Relaxed point defects in Zr4N2LaSb (Cmcm)

Each is one defect in a periodic cell, named by the atoms that it adds and removes. Nearby atoms may have rearranged, and its site needn't be the most stable one. Unless it was free, the lattice is the bulk crystal's, which may come from another functional.

One interstitial He atom (HeLa8N16Sb8Zr32), relaxed in r2SCAN with the lattice free:
65
Lattice="-9.1234 0 -0.0021 4.5596 0 -9.0118 -2.286 -15.5245 -22.5327" pbc="T T T"
Zr -6.854 -14.453 -28.165
Zr -2.284 -14.447 -28.163
N -6.849 -14.295 -25.915
N -2.286 -14.295 -25.911
Zr -4.568 -14.159 -25.913
Zr -0.006 -14.155 -25.912
Zr -2.288 -12.088 -25.912
Zr 2.276 -12.088 -25.912
N -4.568 -11.816 -25.913
N -0.006 -11.816 -25.912
Zr -2.282 -14.453 -23.661
Zr -6.851 -14.447 -23.663
Zr -4.568 -11.908 -23.663
Zr -0.008 -11.909 -23.662
N -6.847 -14.297 -21.407
N -2.286 -14.303 -21.406
Zr -9.127 -14.159 -21.405
Zr -4.568 -14.159 -21.409
Zr -6.847 -12.09 -21.407
Zr -2.286 -12.106 -21.406
N -4.562 -11.82 -21.407
N -0.009 -11.82 -21.405
La -4.538 -9.229 -21.407
La -0.033 -9.229 -21.405
Zr -9.127 -11.908 -19.151
Zr -4.564 -11.909 -19.151
Sb -6.846 -9.762 -19.13
Sb -2.285 -9.744 -19.15
La -4.566 -9.189 -16.9
La -0.004 -9.185 -16.899
Sb -4.566 -5.724 -16.9
Sb -0.004 -5.729 -16.899
Sb -2.285 -9.762 -14.671
Sb -6.846 -9.744 -14.651
La -6.846 -6.28 -14.656
La -2.285 -6.237 -14.676
He -2.284 -7.675 -12.393
Sb -4.6 -5.704 -12.393
Sb 0.033 -5.704 -12.394
Zr -2.284 -3.593 -12.393
Zr 2.278 -3.57 -12.392
La -6.845 -6.28 -10.133
La -2.282 -6.237 -10.111
N -2.283 -3.651 -10.134
N -6.845 -3.644 -10.142
Zr -4.566 -3.377 -10.137
Zr -0.001 -3.376 -10.136
Zr -2.281 -1.316 -10.15
Zr 2.279 -1.308 -10.146
N -4.561 -1.174 -10.142
N -0.003 -1.173 -10.139
Zr -6.843 -3.55 -7.901
Zr -2.284 -3.55 -7.873
Zr -4.563 -1.02 -7.887
Zr -0.002 -1.014 -7.886
N -6.844 -3.651 -5.641
N -2.282 -3.644 -5.633
Zr -9.126 -3.376 -5.639
Zr -4.561 -3.377 -5.638
Zr -6.846 -1.316 -5.625
Zr -2.283 -1.308 -5.627
N -4.566 -1.174 -5.633
N -0.001 -1.173 -5.633
Zr -4.566 -1.014 -3.38
Zr 0.003 -1.014 -3.381
